Relaxed structures: Y3Au on amorphous Al2O3

The learned potential PET-MAD made the oxide and the electrode by melting and quenching. DFT then relaxed the atoms toward forces of 0.1 eV/Å.

A periodic stack of oxide and electrode (Al58Au11O87Y31), relaxed in r2SCAN:
187
Lattice="10.5 0 0 0 10.5 0 0 0 27.2289" pbc="T T T"
O 0.892 6.706 0.146
O 8.909 2.362 0.165
Al 1.605 2.974 0.317
O 8.848 8.313 0.357
Al 8.44 10.116 0.412
O 3.301 2.328 0.533
O 9.139 5.819 0.457
O 6.427 6.686 0.457
Al 4.755 1.269 0.583
O 2.181 9.717 0.994
O 0.257 3.936 1.077
Al 5.13 5.678 1.122
O 0.721 1.395 1.237
O 3.486 6.119 1.415
Al 7.51 7.712 1.37
O 6.913 9.318 1.504
Al 0.073 5.648 1.582
Al 9.268 2.227 1.902
O 8.614 0.528 1.992
O 5.713 1.272 2.09
O 7.889 3.324 2.501
O 5.868 4.958 2.52
Al 2.33 9.391 2.721
Al 6.931 0.013 2.773
O 1.228 6.23 2.829
Al 0.852 0.859 2.883
Al 7.765 5.081 3.043
O 7.545 7 3.009
Al 6.375 2.571 3.148
O 9.509 5.377 3.132
Al 2.934 6.489 3.056
O 0.563 9.595 3.202
O 3.28 8.142 3.305
O 2.515 0.558 3.495
O 10.357 2.139 3.521
O 7.194 1.291 4.095
Al 5.281 5.008 4.237
O 3.46 5.239 4.203
O 6.336 9.396 4.211
O 5.173 3.179 4.313
Al 0.22 5.925 4.266
Al 6.872 7.72 4.495
O 7.143 4.743 4.686
O 5.451 6.733 4.863
Al 0.28 9.138 4.895
Al 0.249 2.829 5.134
O 0.919 4.505 5.094
O 0.38 7.389 5.222
Al 2.598 0.52 5.298
Al 8.31 1.013 5.382
O 9.367 10.099 5.376
O 4.368 0.847 5.649
O 1.831 9.471 5.739
O 9.044 2.606 5.761
Al 2.581 4.923 5.822
Al 5.648 10.059 5.751
O 1.523 1.83 5.86
Al 4.858 2.581 5.961
Al 7.755 3.85 6.078
O 7.741 7.868 6.097
O 3.023 6.592 6.417
O 3.616 3.685 6.545
Al 4.747 7.115 6.48
O 7.171 0.181 6.557
O 4.848 8.853 6.748
O 6.4 2.945 6.787
Al 1.567 7.737 6.831
O 8.534 5.091 6.965
Al 8.61 9.353 6.991
O 5.924 6.143 7.399
Al 7.653 6.572 7.36
Y 2.192 2.514 8.109
Y 6.742 1.399 8.59
Y 9.701 4.756 8.844
Y 3.806 9.503 8.833
Y 5.315 4.563 8.891
O 8.536 6.859 8.857
Y 10.376 8.219 9.275
Y 2.268 5.898 9.417
Y 9.668 0.845 10.287
Au 4.816 7.23 10.409
Au 1.871 0.2 10.794
Y 4.198 2.029 10.899
Y 7.668 6.904 10.909
Y 7.709 3.318 11.582
Y 1.104 3.352 11.601
Au 0.225 6.181 11.618
Y 6.239 9.977 11.605
Y 2.72 8.179 12.073
Y 4.946 5.499 12.761
Y 9.889 9.068 12.855
Au 8.474 0.985 13.167
Au 3.397 3.224 13.65
Y 2.744 0.369 13.911
Y 8.821 5.783 14.086
Y 1.725 5.716 14.302
Y 6.045 1.896 14.539
Y 6.599 8.365 14.546
Y 10.254 2.701 14.743
Au 3.813 7.666 14.887
Au 0.884 8.554 15.243
Y 8.995 10.441 16.117
Y 5.819 5.123 16.166
Au 4.898 10.314 16.184
Y 2.893 2.937 16.545
Au 8.128 3.382 16.666
Au 0.298 4.857 16.7
Y 2.208 9.96 17.331
Au 0.369 1.714 17.428
Y 9.678 7.369 17.381
Y 2.7 6.397 17.523
Y 6.139 1.703 17.977
Y 6.095 8.201 18.011
Y 9.636 3.793 19.061
Al 6.544 4.997 19.071
O 9.861 7.548 19.648
O 2.43 5.996 19.654
O 6.271 1.66 20.132
O 6.847 7.901 20.118
O 5.239 4.363 20.316
O 7.964 4.879 20.317
Al 0.893 6.771 20.274
Al 3.746 5.311 20.637
Al 8.572 8.227 20.706
O 0.202 5.187 21.035
Al 7.018 0.448 21.246
O 8.341 9.867 21.191
Al 5.935 3.022 21.33
Al 5.637 8.063 21.412
O 4.205 6.912 21.458
Al 8.983 5.348 21.664
O 1.392 7.672 21.73
O 5.484 9.868 21.735
O 2.844 4.425 21.971
O 9.102 7.107 22.171
O 7.246 1.91 22.312
O 4.593 2.148 22.273
Al 1.081 4.664 22.574
Al 2.795 7.027 22.73
Al 4.449 0.387 22.764
O 9.249 4.038 22.781
O 6.495 7.32 22.771
O 6.028 4.116 22.87
Al 3.069 2.83 23.099
O 2.752 0.73 23.152
Al 0.016 7.52 23.303
Al 8.425 2.634 23.44
Al 5.793 5.764 23.393
O 1.362 3.16 23.476
O 1.259 6.163 23.574
O 3.181 8.564 23.7
O 0.298 9.313 23.773
Al 5.676 2.521 23.949
O 4.16 6.233 23.939
Al 1.985 9.881 23.988
O 9.661 1.492 24.131
O 5.419 0.684 24.222
Al 7.47 7.793 24.304
O 7.876 9.554 24.436
O 4.065 3.113 24.602
Al 9.478 10.259 24.662
O 7.252 2.646 24.757
Al 0.322 2.719 24.83
O 6.898 6.085 24.787
O 9.362 7.352 24.886
Al 4.272 7.697 24.861
O 5.814 8.439 25.153
Al 6.199 10.156 25.449
O 10.033 4.085 25.469
O 2.074 10.013 25.743
O 1.218 1.961 26.111
Al 4.029 3.461 26.38
Al 6.613 5.489 26.355
O 3.371 7.592 26.377
O 9.904 10.292 26.433
Al 7.3 2.36 26.525
O 7.279 0.49 26.582
Al 9.794 7.138 26.615
O 5.522 2.415 26.741
O 2.451 4.407 26.687
O 4.94 4.985 26.729
O 7.491 4.149 26.843
Al 3.215 9.306 26.888
O 4.682 10.247 26.88
Al 0.999 0.371 26.96
Al 9.271 4.101 26.998
Al 2.534 6.13 27.084

A periodic stack of oxide and electrode (Al58Au11O87Y31), relaxed in r2SCAN:
187
Lattice="10.5 0 0 0 10.5 0 0 0 26.7815" pbc="T T T"
O 9.782 0.848 0.081
O 7.087 2.409 0.387
O 2.467 1.704 0.623
O 6.88 7.456 0.623
O 2.139 9.806 0.584
Al 8.141 1.039 0.831
Al 2.102 7.943 0.795
Al 0.239 9.988 0.881
O 4.013 7.929 1.034
O 0.307 3.228 1.207
O 5.057 3.495 1.165
Al 6.889 4.099 1.178
Al 1.404 4.764 1.415
O 0.378 8.318 1.578
O 2.036 6.488 1.824
Al 2.433 0.603 2.047
O 10.356 5.341 2.238
O 6.36 5.513 2.256
Al 9.673 3.724 2.43
O 0.718 0.403 2.489
O 8.513 0.734 2.5
Al 7.067 7.118 2.455
Al 4.02 3.309 2.595
O 7.932 3.781 2.594
O 2.624 4.317 2.606
Al 10.475 7.036 2.71
Al 4.302 8.27 2.749
O 3.416 1.726 3.143
O 6.045 8.496 3.057
O 3.436 9.766 3.115
O 8.725 7.227 3.187
Al 2.538 5.896 3.545
Al 9.889 0.985 3.56
Al 6.712 4.503 3.849
O 9.982 2.801 3.906
O 4.003 6.899 3.863
O 5.008 3.824 4.026
O 1.081 6.893 4.135
Al 3.94 0.513 4.317
O 5.726 0.57 4.484
O 6.758 6.228 4.632
Al 6.327 9.382 4.62
O 2.593 4.874 5.019
Al 8.434 7.003 5.026
O 7.421 3.175 5.106
O 9.903 0.372 5.224
O 7.842 8.817 5.193
Al 9.171 3.586 5.323
Al 5.157 6.766 5.302
O 9.089 5.359 5.484
Al 4.086 3.988 5.644
Al 6.423 1.794 5.701
O 5.269 8.478 5.741
Al 0.969 7.274 5.838
O 3.313 0.532 5.945
O 9.834 7.855 6.012
Al 9.181 9.544 6.102
Al 1.535 4.321 6.302
O 4.838 5.42 6.391
O 5.112 2.669 6.522
O 0.035 3.412 6.479
O 2.159 8.294 6.553
O 6.89 0.504 6.799
O 2.781 3.213 6.771
O 1.116 5.896 7.016
Al 2.615 9.884 7.212
Al 3.671 1.816 7.482
Y 0.132 1.514 7.738
O 9.231 10.183 7.78
Y 9.476 5.417 7.872
Y 5.674 9.266 7.881
Y 5.842 4.466 8.246
Al 7.756 0.857 8.377
Y 2.395 7.13 8.599
Au 7.208 6.993 8.831
Au 8.619 2.952 9.341
Y 9.088 9.121 9.825
Y 2.845 0.036 10.048
Au 3.855 2.793 10.136
Au 4.116 5.733 10.341
Au 0.2 6.891 10.628
Y 6.192 1.192 11.037
Y 1.357 4.3 11.045
Y 8.134 5.167 11.072
Y 5.925 7.839 11.295
Y 9.592 1.77 11.925
Y 2.593 7.497 12.313
Y 4.765 4.393 12.726
Au 4.451 9.771 12.725
Y 2.925 1.663 13.022
Y 9.586 6.887 13.488
Y 7.536 10.048 14.036
Au 5.75 1.907 14.107
Y 0.706 3.627 14.595
Y 0.797 9.737 14.635
Y 7.748 3.918 14.754
Y 5.789 6.981 15.175
Au 9.473 1.403 15.302
Y 4.328 10.241 15.629
Y 1.832 6.566 15.882
Y 4.295 3.277 16.335
Y 9.002 8.074 16.672
Au 6.597 5.267 17.305
Au 1.737 4.096 17.378
Y 7.491 1.575 17.468
Au 3.583 8.123 17.495
Y 0.893 1.284 17.61
Y 9.502 4.782 18.174
Al 3.656 0.117 18.554
Y 6.148 8.204 18.675
Y 3.576 5.565 19.128
Y 1.062 8.252 19.086
O 1.973 10.328 19.304
O 7.413 0.477 19.399
O 8.232 8.442 19.52
O 4.513 1.131 19.873
O 10.069 1.06 19.956
Al 9.042 2.581 20.088
Al 8.878 10.059 20.093
O 10.231 3.926 20.248
O 4.825 3.972 20.296
Al 8.662 6.873 20.408
Al 6.044 0.496 20.533
O 2.079 2.121 20.519
O 5.109 6.676 20.53
O 5.54 9.322 20.526
Al 1.117 0.488 20.71
Al 3.856 2.516 20.72
O 0.015 9.241 20.892
Al 1.219 3.574 21.03
Al 5.806 5.155 21.167
O 2.506 4.741 21.295
O 7.544 5.25 21.262
Al 4.76 8.123 21.487
O 8.437 10.283 21.84
O 6.355 1.522 21.912
O 8.687 2.649 21.921
O 8.468 7.535 22.118
Al 8.484 4.332 22.443
O 1.409 0.287 22.494
O 3.997 2.69 22.535
O 3.325 8.554 22.464
Al 9.503 8.959 22.531
Al 3.499 4.398 22.731
Al 8.028 1.221 22.84
O 0.946 2.978 22.751
O 5.111 5.16 22.87
O 5.694 8.171 22.975
Al 1.917 9.262 23.237
O 9.831 5.091 23.333
Al 5.405 1.885 23.418
Al 7.317 7.808 23.476
O 0.458 8.315 23.527
Al 0.718 1.462 23.649
O 4.886 0.252 23.812
Al 0.766 4.292 23.873
Al 4.404 9.1 23.938
O 9.591 0.868 23.979
O 7.588 4.246 24
O 2.408 4.981 24.043
O 8.412 9.013 24.166
O 6.982 1.32 24.317
Al 5.951 4.987 24.489
O 6.937 6.604 24.742
O 2.788 9.595 24.744
O 5.237 3.331 24.931
O 1.678 1.575 25.12
Al 8.988 4.656 25.1
Al 0.239 7.696 25.215
Al 6.068 0.054 25.337
O 10.454 3.624 25.315
Al 9.057 10.293 25.378
O 5.354 8.861 25.458
O 9.526 6.45 25.618
Al 2.853 5.631 25.659
O 4.595 6.032 25.712
O 1.817 7.116 25.94
Al 2.872 0.469 26.022
O 10.295 9.157 26.037
Al 7.887 6.642 26.239
O 4.712 0.892 26.289
O 7.519 10.345 26.402
Al 5.384 2.499 26.512
Al 1.153 2.691 26.52
O 2.121 4.373 26.618
O 7.801 4.897 26.593
Al 5.227 7.526 26.57

A periodic stack of oxide and electrode (Al58Au11O87Y31), relaxed in r2SCAN:
187
Lattice="10.5 0 0 0 10.5 0 0 0 27.52" pbc="T T T"
O 2.758 6.359 0.089
O 0.868 0.904 0.428
O 8.597 8.305 0.379
O 6.201 0.115 0.47
O 8.46 1.801 0.594
O 5.857 7.392 0.577
Al 6.807 8.883 0.578
Al 6.555 5.834 0.869
Al 9.552 7.067 1.171
Al 2.489 1.268 1.337
Al 10.005 1.545 1.416
O 5.051 4.964 1.576
Al 3.509 5.953 1.647
Al 1.969 8.654 1.723
Al 7.267 0.846 1.857
O 8.046 6.237 1.875
O 0.563 7.55 2.089
O 3.254 2.673 2.229
O 6.223 2.192 2.291
O 7.147 9.516 2.343
O 2.287 10.306 2.446
Al 4.969 3.336 2.508
O 3.283 7.607 2.481
O 2.257 5.098 2.644
O 8.981 0.879 2.751
O 0.608 2.236 2.771
Al 1.975 3.326 3.394
Al 1.076 6.26 3.397
Al 8.194 5.912 3.56
O 9.944 5.665 3.653
Al 7.049 8.984 4
Al 10.001 1.373 4.062
Al 2.155 0.205 4.193
O 5.102 4.018 4.16
O 7.898 4.328 4.293
Al 3.601 7.897 4.263
O 5.424 8.365 4.398
O 7.9 7.382 4.489
O 2.63 1.867 4.583
O 1.156 4.284 4.75
O 1.789 7.277 4.672
O 0.481 0.087 4.849
Al 9.709 4.39 4.961
O 3.194 9.545 4.984
O 7.509 10.228 5.133
O 9.729 2.605 5.229
Al 6.652 3.425 5.25
O 5.542 1.88 5.526
O 4.196 6.577 5.488
Al 4.58 4.894 5.607
Al 3.824 2.07 5.882
Al 5.509 7.682 6.039
Al 6.844 0.862 6.245
Al 8.521 7.12 6.213
O 3.405 3.779 6.329
O 9.219 5.477 6.348
O 9.966 8.153 6.284
Al 1.721 4.296 6.419
Al 1.141 7.418 6.352
O 6.073 4.646 6.465
Al 0.047 9.843 6.478
O 7.67 2.461 6.574
Al 3.278 9.687 6.814
O 6.994 7.659 6.972
O 1.628 9.058 7.004
Al 9.547 2.391 7.074
O 1.451 5.891 7.133
O 3.531 0.892 7.163
O 4.698 8.736 7.196
O 0.598 3.323 7.315
O 9.707 0.596 7.357
O 6.543 0.173 7.864
Y 7.072 4.122 8.407
Al 6.213 8.846 8.395
Y 0.01 4.941 8.72
Y 4.739 1.211 9.105
Y 8.345 0.611 9.271
Y 3.844 4.937 10.706
Y 7.978 7.726 10.781
Au 6.181 2.971 10.93
Au 1.435 3.45 10.944
Y 4.447 8.693 11.055
Y 1.014 0.592 11.244
Y 0.984 7.181 11.535
Y 8.981 3.672 11.754
Y 7.239 0.314 12.522
Y 3.977 1.947 12.589
Au 9.868 9.292 12.884
Au 9.218 6.36 13.116
Y 6.238 5.868 13.163
Au 3.378 6.569 13.244
Y 1.561 4.33 13.664
Au 5.523 8.743 13.692
Y 2.686 9.626 13.885
Au 7.129 2.539 14.356
Y 10.006 1.272 14.496
Y 0.649 7.555 15.246
Y 7.859 8.389 15.338
Y 8.991 4.646 15.368
Y 4.769 3.916 15.454
Y 5.339 0.225 15.799
Y 4.341 7.2 16.154
Y 2.314 1.959 16.423
Au 1.931 5.085 16.58
Au 2.328 9.556 16.797
Au 6.757 5.426 17.086
Y 7.221 2.319 17.494
Y 10.059 0.055 17.857
Au 7.069 9.576 18.009
Y 9.129 7.021 18.189
Y 10.461 3.627 18.319
Y 2.116 7.122 18.693
O 8.927 2.045 18.943
Y 4.426 3.693 19.06
Y 5.917 7.131 19.216
Y 4.233 10.236 19.251
Al 1.766 1.724 19.394
O 6.415 2.932 19.547
Al 7.909 2.476 20.323
O 0.766 3.069 20.328
Al 8.046 9.938 20.27
O 2.308 8.944 20.351
O 9.931 9.446 20.374
O 9.386 6.628 20.469
O 2.838 6.325 20.749
Al 1.067 10.219 20.702
O 4.939 8.334 20.993
O 4.84 0.888 21.124
O 3.541 3.618 21.25
O 8.755 3.8 21.242
O 6.668 6.393 21.215
O 7.699 0.977 21.299
Al 8.197 5.543 21.261
Al 3.373 1.851 21.36
Al 3.286 7.909 21.357
Al 9.536 8.08 21.472
O 7.924 8.759 21.7
Al 0.004 3.472 21.812
Al 2.712 5.011 21.934
Al 6.321 8.091 22.13
Al 6.197 0.745 22.225
O 0.867 4.976 22.31
O 0.832 10.283 22.525
O 0.07 7.721 22.939
O 8.657 5.851 22.978
O 2.822 8.161 23.032
O 2.959 1.37 23.066
O 5.891 9.755 23.13
O 0.247 2.587 23.375
O 3.471 5.481 23.417
Al 10.385 5.996 23.389
O 5.803 1.954 23.472
Al 1.281 8.899 23.577
Al 1.318 1.058 23.733
O 6.25 7.441 23.779
Al 4.312 1.197 24.15
Al 7.324 6.138 24.175
Al 3.381 6.957 24.218
O 6.627 4.64 24.564
Al 5.79 3.204 24.775
Al 5.726 8.993 24.816
O 1.796 10.019 24.834
O 0.056 5.216 24.963
O 4.069 2.733 25.113
Al 0.303 3.335 25.131
O 4.837 0.08 25.396
O 1.298 1.794 25.441
O 1.953 7.054 25.365
O 4.319 7.928 25.406
O 8.412 6.734 25.486
O 10.034 9.413 25.859
O 9.239 3.44 26.008
O 7.001 9.033 26.037
Al 8.64 8.445 26.123
Al 2.721 2.616 26.222
O 6.35 2.366 26.29
O 1.704 4.025 26.343
Al 9.053 5.262 26.295
Al 0.967 10.219 26.438
Al 1.338 5.745 26.481
Al 3.051 7.835 26.619
Al 5.262 1.01 26.856
Al 7.834 2.993 27.014
O 7.561 4.75 27.338
O 3.54 1.504 27.4
O 10.275 6.005 27.418
O 2.112 9.064 27.49

A periodic stack of oxide and electrode (Al58Au11O87Y31), relaxed in r2SCAN:
187
Lattice="10.5 0 0 0 10.5 0 0 0 26.4881" pbc="T T T"
Al 2.306 4.024 0.039
O 8.184 0.03 0.183
Al 7.338 6.647 0.404
O 4.456 0.53 0.733
O 7.928 2.445 0.703
Al 4.688 5.026 0.971
O 2.863 5.457 1.039
O 3.447 8.294 1.095
Al 0.758 1.899 1.226
O 5.083 3.198 1.23
Al 1.865 7.35 1.308
O 6.677 8.125 1.311
Al 2.562 9.927 1.326
O 0.4 6.105 1.464
O 1.461 3.441 1.724
Al 8.284 0.724 1.778
Al 6.715 2.912 1.893
Al 5.004 7.895 1.895
O 1.11 8.988 1.92
O 2.064 0.971 2.064
O 9.911 1.427 2.288
O 5.172 6.149 2.343
O 7.993 6.278 2.288
Al 5.071 0.556 2.432
O 6.702 1.196 2.523
Al 1.787 5.078 2.599
O 8.602 9.695 2.654
Al 7.867 8.068 2.808
Al 9.7 6.063 2.851
O 4.865 9.37 2.933
Al 2.604 2.361 3.134
Al 10.299 9.224 3.111
O 6.908 3.973 3.246
O 2.211 6.834 3.152
O 3.067 4.088 3.411
O 9.625 7.67 3.52
O 4.151 1.547 3.575
Al 6.48 5.765 3.718
O 0.278 4.953 3.764
Al 10.215 1.531 4.014
O 6.656 7.737 4.057
O 1.313 2.175 4.381
O 8.602 2.045 4.498
O 10.484 10.321 4.5
Al 5.453 8.919 4.574
Al 2.629 7.315 4.811
Al 7.628 3.591 4.955
Al 3.741 4.474 4.968
O 5.21 5.356 5.01
O 7.819 5.424 4.978
O 5.812 0.043 5.12
O 4.2 7.95 5.245
Al 7.304 1.016 5.274
Al 4.626 1.522 5.376
O 6.289 2.439 5.534
Al 0.747 5.026 5.471
O 2.466 5.653 5.565
O 3.552 2.95 5.789
O 1.789 8.357 5.974
O 3.174 0.565 6.127
Al 1.979 2.038 6.102
Al 10.047 10.288 6.229
O 8.303 0.06 6.273
O 10.257 6.214 6.289
O 8.78 3.769 6.459
O 1.062 3.676 6.578
Al 8.527 5.626 6.654
O 0.353 1.307 6.819
Y 5.198 6.53 6.926
Al 3.068 9.45 7.01
Al 0.659 7.604 7.218
O 9.921 8.862 7.194
Al 10.049 3.018 7.457
Y 7.837 9.192 7.958
O 1.877 9.781 8.299
Y 2.144 4.945 8.41
Au 5.027 8.664 8.746
Au 7.307 6.381 8.823
Y 0.769 0.835 9.263
Au 4.402 3.464 9.438
Y 7.418 3.539 9.639
Au 10.349 3.604 9.853
Y 9.977 6.461 9.869
Y 2.454 8.444 9.941
Au 8.428 0.572 10.002
Y 4.864 0.737 10.026
Y 4.881 5.878 10.815
Y 6.754 8.482 11.207
Y 2.349 3.214 11.507
Au 1.843 0.322 11.929
Y 9.764 9.106 12.062
Au 6.762 0.674 12.276
Y 9.601 2.085 12.362
Y 8.567 5.58 12.722
Y 1.624 6.662 12.869
Y 5.737 3.266 13.087
Y 4.173 10.01 13.461
Au 3.509 4.894 13.917
Y 5.77 6.86 14.379
Y 1.029 9.808 14.559
Y 7.581 10.241 14.838
Y 1.914 2.473 14.872
Au 0.347 4.895 14.946
Au 5.234 1.569 15.388
Y 8.448 3.314 15.426
Y 9.572 7.413 15.682
Y 2.647 7.144 16.244
Au 4.982 8.989 16.155
Y 4.714 4.166 16.449
Y 10.048 0.261 17.211
Y 3.309 0.494 17.334
Y 0.505 4.316 17.804
Y 6.848 1.484 17.878
Y 6.986 8.247 18.034
O 9.749 5.786 18.946
Al 9.963 7.628 18.93
Al 3.861 2.935 19.265
O 2.857 10.314 19.37
O 10.477 0.483 19.47
O 7.809 1.924 19.899
O 8.474 8.108 19.881
Al 1.295 9.944 20.018
O 0.923 8.192 20.064
Al 9.539 1.757 20.24
O 5.833 8.145 20.161
Y 4.901 10.224 20.209
O 5.224 3.413 20.407
O 10.355 3.393 20.36
Al 9.413 5.102 20.527
O 2.844 3.47 20.831
Al 6.839 3.01 20.883
O 0.788 5.723 21.043
O 7.839 4.397 21.059
O 3.323 6.085 21.113
Al 7.348 8.485 21.144
Al 1.911 7.188 21.22
Al 4.727 7.175 21.188
Al 1.282 4.023 21.274
O 3.517 8.524 21.426
Al 4.271 4.538 21.491
O 5.661 5.729 21.539
O 6.981 10.11 21.598
O 1.478 10.347 21.78
O 9.043 6.191 21.948
O 9.406 1.104 21.991
O 4.167 0.755 22.157
Al 7.294 5.746 22.246
Al 3.081 9.912 22.425
O 6.587 2.146 22.465
Al 7.727 0.795 22.609
O 6.928 7.598 22.633
Al 0.082 6.039 22.828
Al 0.291 0.474 22.895
O 0.717 4.273 22.928
O 1.273 7.4 22.975
Al 4.891 2.057 23.128
O 4.532 3.822 23.164
O 1.016 1.814 23.837
O 6.988 5.037 23.91
O 3.135 9.278 24.034
O 4.753 6.651 24.133
Al 6.097 7.715 24.23
O 8.004 0.477 24.331
Al 0.305 3.373 24.345
O 0.498 9.898 24.299
O 9.808 5.915 24.39
Al 1.551 8.419 24.482
Al 5.16 5.012 24.557
O 9.056 3.161 24.71
O 4.596 1.396 24.787
Al 8.438 4.847 24.868
O 5.681 9.365 24.953
Al 1.306 0.814 25.301
Al 4.134 10.168 25.335
O 7.531 7.798 25.366
Al 7.41 9.601 25.455
Al 8.645 1.63 25.736
O 0.863 4.424 25.681
O 4.006 4.096 25.756
O 1.209 7.397 25.938
Al 10.497 6.003 26.087
O 2.382 10.16 26.079
O 10.429 1.451 26.22
O 2.385 2.225 26.216
Al 4.234 2.24 26.34
O 5.963 5.6 26.348
O 8.716 5.568 26.461

A periodic stack of oxide and electrode (Al58Au11O87Y31), relaxed in r2SCAN:
187
Lattice="10.5 0 0 0 10.5 0 0 0 25.7094" pbc="T T T"
O 7.196 8.52 0.035
Al 9.571 3.389 0.393
O 1.384 5.985 0.622
O 6.406 6.039 0.663
Al 10.25 6.368 0.812
O 8.695 1.91 0.993
O 0.849 3.215 1.076
O 6.17 3.428 1.143
O 4.084 1.623 1.171
Al 6.896 1.783 1.243
O 3.629 4.514 1.151
O 1.917 9.437 1.363
Al 4.538 10.329 1.406
O 6.26 0.119 1.49
Al 9.545 0.402 1.456
O 9.434 4.927 1.487
O 5.136 8.375 1.6
Al 6.982 9.01 1.742
Al 4.548 3.178 1.868
Al 2.346 5.443 1.936
O 10.217 7.653 2.079
O 0.46 0.987 2.245
Al 6.594 5.946 2.439
Al 1.333 8.227 2.482
O 8.449 9.922 2.473
O 2.64 7.082 2.666
O 7.444 7.502 2.709
Al 1.986 0.21 2.829
Al 0.943 2.743 2.809
Al 4.276 7.621 3.037
O 3.771 10.211 2.991
O 7.106 1.896 3.131
O 1.79 4.482 3.335
O 7.471 4.667 3.285
Al 9.223 4.683 3.271
O 5.068 6.054 3.302
Al 9.036 7.662 3.44
O 2.287 1.84 3.55
O 4.939 3.383 3.56
O 10.011 3.21 3.783
O 1.139 9.401 3.811
Al 7.793 0.462 3.902
Al 6.729 3.303 4.247
O 9.609 6.142 4.16
Al 4.505 4.729 4.635
O 4.295 8.409 4.635
O 6.45 10.059 4.617
Al 4.661 10.171 4.59
O 9.347 0.684 4.743
O 9.057 8.637 4.861
Al 1.923 4.782 5.125
Al 10.401 9.777 5.081
O 3.286 5.944 5.21
Al 2.599 1.9 5.306
Al 9.709 2.342 5.449
O 7.902 2.757 5.486
O 3.826 0.746 5.609
O 5.957 4.489 5.582
O 3.167 3.57 5.68
O 0.945 1.947 5.905
Al 9.931 6.389 6.028
Al 4.03 7.335 6
O 0.476 4.868 6.054
Y 7.302 8.598 6.37
O 8.186 6.411 6.525
O 5.663 7.078 6.58
O 0.66 9.813 6.613
Al 6.628 5.563 6.893
O 3.243 7.707 7.463
Y 7.567 2.493 7.678
Y 1.234 8.206 7.896
Y 0.349 0.946 8.009
Y 3.969 3.339 8.079
Y 0.319 4.174 8.215
Al 5.323 0.312 8.358
Y 4.799 7.508 9.026
Y 8.805 6.756 9.097
Au 2.929 0.66 9.332
Au 6.566 4.882 9.274
Y 7.684 9.773 9.695
Y 6.013 2.241 10.577
Au 9.376 1.443 10.668
Au 3.962 4.971 10.708
Y 1.236 6.114 10.814
Y 1.973 2.67 11.164
Y 8.919 4.154 11.293
Y 0.57 9.572 11.306
Y 4.256 10.093 11.666
Y 6.478 6.549 11.988
Au 9.289 7.206 12.335
Y 7.544 9.854 13.121
Au 7.207 2.321 13.208
Y 4.576 3.763 13.304
Y 3.279 7.17 13.284
Y 10.113 1.784 13.669
Y 0.695 5.177 14.178
Au 4.934 9.161 14.568
Y 10.48 8.454 14.694
Au 2.256 2.903 14.751
Y 2.47 0.177 14.972
Y 7.841 4.483 15.026
Au 5.359 6.049 15.054
Y 5.952 1.227 15.599
Au 8.833 0.174 15.792
Y 7.237 8.115 16.124
Y 3.941 4.146 16.808
Au 0.485 6.518 16.857
Y 3.21 7.82 16.869
Y 0.248 3.208 17.072
Al 6.98 3.214 17.911
Y 10.267 9.458 18.096
Y 8.549 5.683 18.295
O 2.279 3.815 18.46
Al 2.385 5.696 18.8
O 6.554 4.657 19.005
O 3.383 8.521 19.042
O 7.769 2.106 19.147
O 6.41 9.794 19.24
O 10.436 3.058 19.382
O 5.807 7.35 19.524
Al 7.525 8.258 19.458
Al 4.963 8.904 19.677
O 0.069 0.525 19.758
Al 6.722 0.906 19.922
Al 1.65 3.032 19.885
Al 5.447 5.676 19.903
O 9.387 8.373 19.861
O 1.528 6.838 19.972
Al 9.272 1.763 20.128
O 3.71 5.384 20.11
O 9.517 5.591 20.282
Al 10.387 7.098 20.539
O 5.277 1.438 20.644
Al 2.754 8.023 20.698
O 2.356 1.656 20.844
O 8.17 0.463 20.915
Al 1.149 0.357 21.111
O 1.48 4.255 21.185
Al 10.184 4.273 21.233
O 1.51 9.141 21.277
O 4.307 9.136 21.311
O 7.266 8.262 21.376
Al 3.975 1.865 21.644
O 9.518 2.691 21.649
O 5.889 5.661 21.701
Al 2.947 5.086 21.834
O 4.12 3.597 22.067
O 3.069 6.938 22.105
Al 7.993 9.703 22.081
O 10.474 7.222 22.335
Al 6.443 7.164 22.491
Al 5.698 4.169 22.638
O 0.479 0.235 22.757
O 6.998 3.021 22.758
Al 0.523 8.879 22.8
Al 4.94 9.712 22.846
O 9.637 4.76 22.891
O 6.576 10.361 22.936
O 4.133 0.852 23.151
Al 8.872 3.171 23.322
O 9.153 9.119 23.288
Al 9.313 6.366 23.42
Al 6.902 1.445 23.597
O 7.615 6.617 23.612
O 5.366 8.117 23.645
O 2.578 5.226 23.699
O 8.607 1.381 23.796
Al 2.834 7.001 23.863
O 1.798 8.513 24.132
Al 10.216 0.832 24.256
O 5.374 4.55 24.346
O 10.458 2.73 24.533
O 3.183 2.92 24.814
Al 8.747 8.655 24.949
Al 4.249 1.443 24.956
O 8.259 3.955 24.993
Al 3.69 4.755 25.015
O 1.428 0.792 25.095
O 6.032 1.623 25.08
O 9.67 7.111 25.055
O 3.969 6.7 25.218
Al 1.558 2.54 25.308
Al 2.194 9.745 25.374
O 3.932 10.125 25.41
Al 6.685 4.506 25.526
Al 5.598 7.49 25.476
O 9.673 10.065 25.602
